Relaxed surfaces of Ni3As2O8 (Cmce)

Miller indices refer to the conventional cell with roughly a = 5.9 Å, b = 11.3 Å, c = 8.2 Å. A slab's termination, or an adsorbate's site, needn't be the most stable one. Unless it was free, the lattice is the bulk crystal's, which may come from another functional.

A (001) slab (4 As, 6 Ni and 16 O atoms, net moment 4 μB), relaxed in r2SCAN:
26
Lattice="5.9015 0 0 2.9508 5.6319 0 0 0 22.1365" pbc="T T F"
O 8.477 5.555 6.935
O 3.297 2.879 7.019
Ni 4.522 1.477 7.232
As 2.917 4.237 7.997
O 1.416 1.382 9.049
O 7.409 4.216 8.98
O 4.333 4.362 8.973
Ni 2.899 0.064 9.079
O 4.496 1.367 9.147
As 5.971 1.386 10.019
O 5.901 2.78 10.976
Ni 4.421 4.113 11.076
Ni 7.372 4.113 11.061
O 2.953 5.606 11.077
O 5.904 5.606 11.059
O 2.95 2.78 11.16
As 3.021 1.386 12.118
O 1.545 1.367 12.989
Ni 5.85 0.064 13.058
O 4.367 1.382 13.088
O 4.458 4.216 13.156
O 7.284 4.362 13.164
As 5.868 4.237 14.14
Ni 1.572 1.477 14.905
O 6.248 2.879 15.117
O 5.526 5.555 15.202

A (001) slab with H added as an adsorbate (4 As, 1 H, 6 Ni and 16 O atoms, net moment 3 μB), relaxed in r2SCAN with the first 16 atoms held:
27
Lattice="5.9015 0 0 2.9508 5.6319 0 0 0 22.1365" pbc="T T F"
O 8.477 5.555 5.685
O 3.297 2.879 5.769
Ni 4.522 1.477 5.982
As 2.917 4.237 6.747
O 7.409 4.216 7.73
O 4.333 4.362 7.723
Ni 2.899 0.064 7.829
O 1.416 1.382 7.799
O 4.496 1.367 7.897
As 5.971 1.386 8.769
O 5.901 2.78 9.726
Ni 4.421 4.113 9.826
Ni 7.372 4.113 9.811
O 2.953 5.606 9.827
O 5.904 5.606 9.809
O 2.95 2.78 9.91
As 2.961 1.374 10.854
O 1.539 1.316 11.754
O 4.308 1.473 11.843
Ni 5.844 0.168 11.931
H 4.464 2.968 12.015
O 4.645 3.978 11.974
O 7.387 4.386 11.964
As 6.088 4.168 13.064
Ni 1.415 1.211 13.696
O 6.249 2.764 13.947
O 5.657 5.473 14.005

A (001) slab with H added as an adsorbate (4 As, 1 H, 6 Ni and 16 O atoms, net moment 3 μB), relaxed in r2SCAN with the first 16 atoms held:
27
Lattice="5.9015 0 0 2.9508 5.6319 0 0 0 22.1365" pbc="T T F"
O 8.477 5.555 5.685
O 3.297 2.879 5.769
Ni 4.522 1.477 5.982
As 2.917 4.237 6.747
O 7.409 4.216 7.73
O 4.333 4.362 7.723
Ni 2.899 0.064 7.829
O 1.416 1.382 7.799
O 4.496 1.367 7.897
As 5.971 1.386 8.769
O 5.901 2.78 9.726
Ni 4.421 4.113 9.826
Ni 7.372 4.113 9.811
O 2.953 5.606 9.827
O 5.904 5.606 9.809
O 2.95 2.78 9.91
As 2.881 1.385 10.834
O 1.45 1.397 11.703
O 4.501 4.198 11.868
O 7.328 4.304 11.89
Ni 3.005 5.617 11.937
O 4.205 1.34 11.972
H 3.781 0.932 12.811
As 5.909 4.17 12.873
Ni 1.319 1.303 13.646
O 2.819 0.013 13.755
O 6.055 2.819 13.86

A (001) slab with H added as an adsorbate (4 As, 1 H, 6 Ni and 16 O atoms, net moment 3 μB), relaxed in r2SCAN with the first 16 atoms held:
27
Lattice="5.9015 0 0 2.9508 5.6319 0 0 0 22.1365" pbc="T T F"
O 8.477 5.555 5.685
O 3.297 2.879 5.769
Ni 4.522 1.477 5.982
As 2.917 4.237 6.747
O 7.409 4.216 7.73
O 4.333 4.362 7.723
Ni 2.899 0.064 7.829
O 1.416 1.382 7.799
O 4.496 1.367 7.897
As 5.971 1.386 8.769
O 5.901 2.78 9.726
Ni 4.421 4.113 9.826
Ni 7.372 4.113 9.811
O 2.953 5.606 9.827
O 5.904 5.606 9.809
O 2.95 2.78 9.91
As 3.016 1.389 10.878
Ni 5.861 0.078 11.805
O 1.564 1.359 11.783
O 4.375 1.384 11.83
O 4.469 4.21 11.892
O 7.311 4.36 11.892
As 5.891 4.216 12.848
Ni 1.585 1.436 13.727
O 6.258 2.842 13.821
O 5.571 5.54 13.93
H 1.523 1.458 15.15

A (001) slab (4 As, 6 Ni and 16 O atoms, net moment 4 μB), relaxed in HSE06+D4 with the first 16 atoms held:
26
Lattice="5.9015 0 0 2.9508 5.6319 0 0 0 22.1365" pbc="T T F"
O 8.477 5.555 5.685
O 3.297 2.879 5.769
Ni 4.522 1.477 5.982
As 2.917 4.237 6.747
O 7.409 4.216 7.73
O 4.333 4.362 7.723
Ni 2.899 0.064 7.829
O 1.416 1.382 7.799
O 4.496 1.367 7.897
As 5.971 1.386 8.769
O 5.901 2.78 9.726
Ni 4.421 4.113 9.826
Ni 7.372 4.113 9.811
O 2.953 5.606 9.827
O 5.904 5.606 9.809
O 2.95 2.78 9.91
As 3.018 1.384 10.847
O 1.563 1.365 11.728
Ni 5.845 0.079 11.803
O 4.356 1.39 11.812
O 4.474 4.235 11.931
O 7.283 4.382 11.926
As 5.879 4.264 12.9
Ni 1.665 1.556 13.634
O 6.255 2.906 13.856
O 5.576 5.591 13.941

A (001) slab with H added as an adsorbate (4 As, 1 H, 6 Ni and 16 O atoms, net moment 3 μB), relaxed in HSE06+D4 with the first 16 atoms held:
27
Lattice="5.9015 0 0 2.9508 5.6319 0 0 0 22.1365" pbc="T T F"
O 8.477 5.555 5.685
O 3.297 2.879 5.769
Ni 4.522 1.477 5.982
As 2.917 4.237 6.747
O 7.409 4.216 7.73
O 4.333 4.362 7.723
Ni 2.899 0.064 7.829
O 1.416 1.382 7.799
O 4.496 1.367 7.897
As 5.971 1.386 8.769
O 5.901 2.78 9.726
Ni 4.421 4.113 9.826
Ni 7.372 4.113 9.811
O 2.953 5.606 9.827
O 5.904 5.606 9.809
O 2.95 2.78 9.91
As 2.96 1.374 10.836
O 1.549 1.312 11.721
O 4.299 1.48 11.815
Ni 5.842 0.18 11.925
H 4.471 2.969 11.999
O 4.661 3.969 11.963
O 7.382 4.39 11.952
As 6.092 4.166 13.042
Ni 1.417 1.209 13.68
O 6.247 2.772 13.917
O 5.677 5.469 13.971
